Relaxed surfaces of NaLi5MgTe4 (C2/c)

Miller indices refer to the conventional cell with roughly a = 13.3 Å, b = 13.0 Å, c = 6.7 Å, beta = 92.8°. A slab's termination, or an adsorbate's site, needn't be the most stable one. Unless it was free, the lattice is the bulk crystal's, which may come from another functional.

A (221) slab (30 Li, 6 Mg, 6 Na and 24 Te atoms), relaxed in r2SCAN+rVV10:
66
Lattice="9.2903 0 0 -0.6506 16.6095 0 0 0 24.5063" pbc="T T F"
Na 0.131 1.579 7.627
Li 6.673 5.809 7.649
Li -0.217 9.485 7.776
Li 4.261 9.632 7.8
Li 1.894 13.598 7.868
Li 4.34 1.552 8.099
Te 6.747 0.422 8.382
Te 8.91 4.458 8.428
Mg 2.098 5.454 8.445
Te 6.659 8.432 8.43
Te 1.722 16.282 8.354
Te 4.535 4.339 8.492
Te -0.267 12.077 8.463
Te 4.205 12.285 8.532
Te 2.076 8.17 8.676
Na 8.176 14.963 8.96
Li 4.251 15.156 9.158
Mg 6.595 11.111 9.422
Li 6.812 2.899 9.505
Li 1.996 10.882 9.569
Li 4.677 7.016 9.726
Li 8.745 7.004 9.727
Li 6.854 0.23 11.116
Mg 1.622 16.571 11.122
Li -0.045 3.991 11.234
Li 4.46 4.102 11.315
Li 3.991 12.515 11.363
Li 2.135 8.044 11.521
Na -0.085 12.658 11.56
Te 3.987 15.317 12.06
Te 8.498 15.531 12.113
Te 2.256 2.588 12.188
Te 6.405 11.369 12.183
Te 6.855 2.865 12.318
Te 2.055 10.693 12.324
Te -0.038 6.531 12.394
Te 4.473 6.745 12.446
Na 8.545 9.404 12.946
Li 6.325 14.018 12.985
Li 4.469 9.547 13.143
Li 4.65 1.351 13.191
Li 9.155 1.462 13.273
Li 2.256 5.223 13.39
Mg 6.838 5.491 13.384
Li 3.783 15.047 14.781
Li -0.285 15.058 14.779
Li 6.464 11.18 14.937
Li 2.299 2.553 15.001
Mg 1.865 10.951 15.084
Li 4.209 6.907 15.348
Na 0.284 7.1 15.546
Te 6.384 13.892 15.831
Te 4.576 1.114 16.014
Te 4.255 9.778 15.974
Te 8.727 9.985 16.043
Mg 7.012 -0.001 16.061
Te 0.201 0.995 16.079
Te 2.363 5.031 16.125
Te 1.801 13.63 16.077
Te 6.738 5.78 16.152
Li 4.77 3.901 16.407
Li 6.566 8.464 16.638
Li 4.199 12.43 16.706
Li 8.677 12.577 16.73
Na 8.979 3.874 16.879
Li 1.787 16.253 16.857

A (22-1) slab (30 Li, 6 Mg, 6 Na and 24 Te atoms), relaxed in r2SCAN+rVV10:
66
Lattice="9.2903 0 0 -0.291 16.0848 0 0 0 25.215" pbc="T T F"
Na 8.977 1.472 7.362
Li 2.223 5.276 7.74
Li 4.702 1.391 8
Li 8.903 9.427 8.211
Te 2.347 2.593 8.27
Te -0.068 6.66 8.339
Li 4.447 9.417 8.288
Li 6.565 13.591 8.27
Mg 6.783 5.554 8.47
Te 4.354 6.668 8.711
Te 2.026 10.623 8.682
Te 6.641 10.948 8.79
Te 4.311 14.962 8.94
Te 8.793 14.974 8.888
Te 6.755 2.876 8.988
Li -0.077 12.266 9.484
Li 4.052 12.255 9.594
Mg 2.181 0.094 9.652
Li 2.073 8.071 9.654
Li 4.204 3.989 9.89
Li 6.854 0.189 9.967
Na 0.3 3.826 10.065
Na 8.718 7.042 11.352
Li 2.014 10.732 11.432
Li 4.474 6.907 11.55
Mg 6.59 10.946 11.573
Li 8.697 14.845 11.717
Li 4.326 14.873 11.762
Li 6.682 2.949 11.876
Te 9.021 12.131 12.32
Te 2.113 8.067 12.438
Te 2.105 0.111 12.461
Te 4.228 12.175 12.53
Te 4.356 4.306 12.685
Te 6.77 0.285 12.754
Te 6.471 8.414 12.777
Te 8.854 4.35 12.895
Li 1.903 13.532 13.339
Li 4.258 1.608 13.453
Li 9.177 1.636 13.498
Mg 1.994 5.535 13.642
Li 4.111 9.574 13.665
Li 6.57 5.749 13.783
Na -0.134 9.44 13.863
Na 8.284 12.655 15.15
Li 2.021 0.208 15.248
Li 4.38 12.492 15.325
Mg 6.694 0.302 15.563
Li 4.532 4.227 15.621
Li 6.511 8.411 15.56
Li 8.661 4.216 15.731
Te 1.829 13.605 16.227
Te 4.273 1.519 16.275
Te 9.082 1.507 16.327
Te 1.943 5.533 16.425
Te 6.558 5.859 16.533
Te 4.23 9.813 16.504
Mg 1.801 10.927 16.745
Li 2.019 2.89 16.945
Li 4.138 7.065 16.927
Te 8.652 9.822 16.876
Te 6.237 13.888 16.945
Li 8.971 7.054 17.004
Li 3.882 15.09 17.215
Li 6.361 11.205 17.475
Na 8.898 15.01 17.853

A (11-1) slab (20 Li, 4 Mg, 4 Na and 16 Te atoms), relaxed in r2SCAN+rVV10:
44
Lattice="9.2903 0 0 -0.0556 11.2802 0 0 0 25.6262" pbc="T T F"
Te 6.734 5.74 7.465
Li 6.74 8.458 7.657
Na 8.972 1.276 8.261
Li 8.899 6.811 8.649
Te 9.007 9.533 8.829
Li 4.728 0.911 8.867
Li 4.719 6.773 8.888
Te 4.508 9.475 8.922
Te 2.361 1.906 9.605
Mg 6.834 4.718 9.993
Mg 2.096 10.397 10.007
Li 2.301 4.541 10.153
Te 6.785 1.929 10.337
Li 6.791 10.387 10.284
Te 0.01 5.628 11.083
Te 4.489 5.605 11.398
Li 4.343 2.715 11.487
Li 8.945 8.434 11.458
Li 4.536 8.456 11.562
Na 0.254 2.463 11.674
Li 2.133 6.636 12.627
Te 2.036 9.436 12.66
Li 6.687 1.008 13
Te 6.728 9.488 12.966
Na 8.565 5.181 13.952
Li 4.477 4.928 14.139
Li 4.228 10.468 14.064
Te 4.33 2.039 14.228
Li 9.109 10.49 14.168
Te 8.81 2.015 14.544
Te 2.035 5.714 15.289
Li 1.973 8.537 15.342
Li 6.519 3.103 15.473
Mg 1.986 2.925 15.633
Mg 6.668 8.526 15.619
Te 6.459 5.737 16.021
Li 4.101 0.87 16.738
Te 4.256 9.449 16.704
Li 4.091 6.733 16.76
Te 9.048 9.391 16.797
Li 9.211 0.833 16.978
Na 9.137 6.367 17.365
Li 2.024 10.466 17.969
Te 2.086 1.904 18.162

A (111) slab (20 Li, 4 Mg, 4 Na and 16 Te atoms), relaxed in r2SCAN+rVV10:
44
Lattice="9.2903 0 0 -0.4152 11.6542 0 0 0 25.2906" pbc="T T F"
Te 2.141 11.331 7.297
Li 2.12 8.615 7.575
Na 8.735 10.38 8.184
Te -0.085 7.393 8.676
Li -0.045 4.683 8.838
Te 4.428 7.581 8.76
Li 4.108 10.324 8.763
Li 4.478 4.811 8.867
Mg 2.327 0.856 9.742
Te 6.862 3.944 9.99
Mg 6.824 6.775 9.977
Te 2.26 3.681 10.098
Li 2.181 6.544 10.084
Li 6.847 1.264 10.152
Te 9.154 0.174 11.017
Te 4.259 11.637 11.175
Li 4.674 2.891 11.418
Li 4.239 8.671 11.403
Na 0.155 8.915 11.425
Li 9.119 2.948 11.492
Te 6.671 7.926 12.511
Li 6.602 10.681 12.473
Li 2.329 4.493 12.817
Te 2.26 7.248 12.779
Li 0.227 0.572 13.799
Li 4.672 0.629 13.873
Na 8.775 6.26 13.865
Li 4.692 6.503 13.887
Te 4.671 3.538 14.115
Te 0.192 3.346 14.273
Li 2.499 2.256 15.139
Li 6.75 8.63 15.207
Te 6.67 11.493 15.192
Mg 2.106 8.399 15.313
Te 2.068 11.23 15.3
Mg 7.019 2.664 15.548
Li 4.453 10.364 16.424
Li 4.822 4.85 16.528
Te 4.502 7.593 16.53
Li -0.315 10.491 16.452
Te -0.274 7.781 16.614
Na 0.196 4.794 17.106
Li 6.81 6.559 17.715
Te 6.79 3.844 17.993

A (110) slab (20 Li, 4 Mg, 4 Na and 16 Te atoms), relaxed in r2SCAN+rVV10 with the first 22 atoms held:
44
Lattice="6.7313 0 0 0.3249 9.2846 0 0 0 31.485" pbc="T T F"
Li 5.373 4.84 12.347
Li 5.493 9.197 12.266
Te 3.626 7.028 12.439
Te 3.755 2.425 12.488
Li 2.008 4.613 12.579
Li 1.888 0.256 12.661
Te 6.973 9.232 14.634
Li 1.942 7.009 14.691
Li 5.308 6.995 14.705
Mg 5.373 2.44 14.792
Te 0.261 4.744 14.765
Na 2.008 0.573 16.693
Li 2.128 4.61 16.937
Te 3.607 6.978 16.928
Te 4.099 2.643 17.281
Li 5.578 5.011 17.273
Na 5.698 9.049 17.516
Te 0.714 4.878 19.445
Mg 2.333 7.182 19.418
Li 2.398 2.626 19.504
Li 5.764 2.612 19.518
Te 0.733 0.39 19.576
Na 1.65 0.369 7.404
Te 3.212 6.85 7.591
Li 2.047 4.468 7.938
Te 3.818 2.429 7.959
Li 4.96 4.897 8.369
Na 5.008 8.858 8.748
Mg 2.01 7.012 10.086
Li 2.146 2.419 10.169
Li 5.423 2.434 10.216
Te 0.389 4.697 10.177
Te 0.408 0.212 10.28
Li 5.545 0.046 21.615
Li 5.683 5.07 21.612
Te 4.077 2.583 21.749
Te 3.908 7.209 21.759
Li 2.288 4.755 21.891
Li 2.174 0.426 22.017
Mg 6.104 2.574 23.608
Li 2.022 7.164 23.751
Li 5.706 7.212 23.88
Te 0.487 4.971 23.996
Te 0.263 0.104 24.065

A (110) slab (20 Li, 4 Mg, 4 Na and 16 Te atoms), relaxed in r2SCAN+rVV10:
44
Lattice="6.7313 0 0 0.3249 9.2846 0 0 0 33.3368" pbc="T T F"
Te 3.4 2.285 7.312
Li 1.395 0.703 7.812
Li 1.577 3.957 7.955
Te 6.578 9.077 9.495
Mg 4.829 2.298 9.596
Li 5.049 6.807 9.672
Te 6.614 4.558 9.868
Li 1.217 6.877 10.147
Na 1.616 0.499 11.576
Te 3.297 6.845 11.838
Li 1.812 4.421 11.933
Te 3.763 2.473 12.235
Li 5.226 4.816 12.285
Na 5.357 8.961 12.395
Mg 2 7.027 14.336
Li 2.077 2.438 14.443
Te 0.407 4.716 14.404
Te 0.392 0.209 14.482
Li 5.445 2.442 14.456
Li 5.502 9.201 16.481
Li 5.367 4.842 16.556
Te 3.621 7.032 16.624
Te 3.76 2.421 16.713
Li 2.014 4.611 16.781
Li 1.879 0.252 16.855
Te 0.242 4.737 18.933
Li 1.936 7.011 18.881
Li 5.304 7.016 18.894
Te 6.989 9.244 18.854
Mg 5.381 2.427 19
Na 2.024 0.492 20.942
Li 2.155 4.637 21.052
Te 3.618 6.981 21.102
Li 5.569 5.033 21.404
Te 4.084 2.608 21.499
Na 5.765 8.955 21.761
Li 6.164 2.577 23.19
Te 0.767 4.896 23.469
Li 2.332 2.646 23.665
Mg 2.552 7.155 23.74
Te 0.803 0.376 23.842
Li 5.804 5.496 25.381
Li 5.986 8.75 25.524
Te 3.981 7.168 26.025

A (221) slab (50 Li, 10 Mg, 10 Na and 40 Te atoms), relaxed in r2SCAN+rVV10 with the first 44 atoms held:
110
Lattice="9.2903 0 0 -0.6506 16.6095 0 0 0 32.026" pbc="T T F"
Te 2.257 2.593 12.314
Te -0.062 6.529 12.308
Te 4.423 6.748 12.318
Te 2.072 10.666 12.287
Na 8.53 9.395 12.86
Li 4.491 9.513 13.073
Li 6.36 14.028 13.144
Mg 6.782 5.489 13.2
Li 4.728 1.4 13.287
Li 9.086 1.472 13.337
Li 2.231 5.254 13.253
Li -0.391 15.011 14.93
Li 6.464 11.23 15.013
Li 3.968 15.084 14.979
Li 2.335 2.456 15.122
Mg 1.914 10.995 15.067
Li 4.205 6.971 15.193
Na 0.165 7.089 15.407
Te 4.273 9.736 15.948
Te 2.308 5.087 16.047
Te 6.623 5.818 15.979
Te 8.757 9.955 15.958
Te 6.438 13.891 15.953
Te 0.173 0.95 16.068
Te 4.658 1.17 16.078
Te 1.842 13.624 16.073
Na 8.765 3.816 16.619
Li 4.726 3.935 16.833
Li 6.596 8.449 16.904
Li 4.313 12.431 17.047
Li 1.816 16.285 17.013
Mg 6.367 16.52 16.959
Li 8.671 12.503 17.096
Li -0.155 9.433 18.69
Li 4.203 9.506 18.739
Mg 2.149 5.417 18.827
Li 6.7 5.652 18.773
Li 1.92 13.487 18.882
Li 4.44 1.392 18.953
Na 0.401 1.511 19.166
Te 6.858 0.24 19.739
Te 4.508 4.157 19.708
Te 8.993 4.377 19.718
Te 6.673 8.313 19.712
Na 0.134 1.543 7.633
Li 6.676 5.818 7.625
Li -0.236 9.53 7.749
Li 4.274 9.68 7.786
Li 1.897 13.634 7.923
Li 4.349 1.526 8.1
Mg 2.095 5.466 8.333
Te 6.75 0.395 8.398
Te 4.522 4.333 8.429
Te 8.917 4.447 8.372
Te 6.657 8.452 8.423
Te -0.27 12.099 8.496
Te 1.726 16.302 8.465
Te 2.066 8.185 8.584
Te 4.216 12.313 8.563
Na 8.192 14.977 9.063
Li 4.246 15.173 9.264
Li 6.814 2.889 9.449
Mg 6.595 11.132 9.466
Li 4.632 7.015 9.608
Li 8.765 7.004 9.635
Li 2.005 10.906 9.553
Li 6.862 0.199 11.152
Li -0.013 3.948 11.187
Li 4.413 4.043 11.247
Mg 1.64 16.561 11.248
Li 2.104 8.061 11.419
Li 4.001 12.554 11.409
Na -0.066 12.676 11.612
Te 6.854 2.878 12.235
Te 6.408 11.388 12.232
Te 4.008 15.331 12.177
Te 8.507 15.531 12.19
Te 2.077 8.027 19.791
Te -0.227 11.984 19.836
Te 4.272 12.184 19.849
Te 1.872 16.127 19.794
Na 8.346 14.839 20.414
Li 6.826 2.845 20.607
Li 4.279 14.961 20.617
Li 4.517 6.862 20.779
Li 8.944 6.958 20.839
Mg 6.64 10.953 20.778
Li 2.069 10.707 20.874
Li 0.166 3.902 22.391
Li 4.299 3.891 22.418
Li 6.925 0 22.473
Li 2.117 8.017 22.577
Mg 1.686 16.383 22.56
Li 4.034 12.342 22.762
Na 0.088 12.538 22.963
Te 6.864 2.72 23.442
Te 4.064 15.202 23.463
Te 8.55 15.416 23.53
Te 2.274 2.453 23.603
Te 4.408 6.572 23.597
Te 2.18 10.511 23.628
Te 6.554 11.213 23.561
Mg 6.836 5.439 23.694
Te 0.013 6.458 23.654
Li 4.582 9.38 23.926
Li 6.383 13.881 24.103
Li 4.657 1.225 24.24
Li 9.167 1.375 24.277
Li 2.255 5.088 24.401
Na 8.797 9.362 24.393
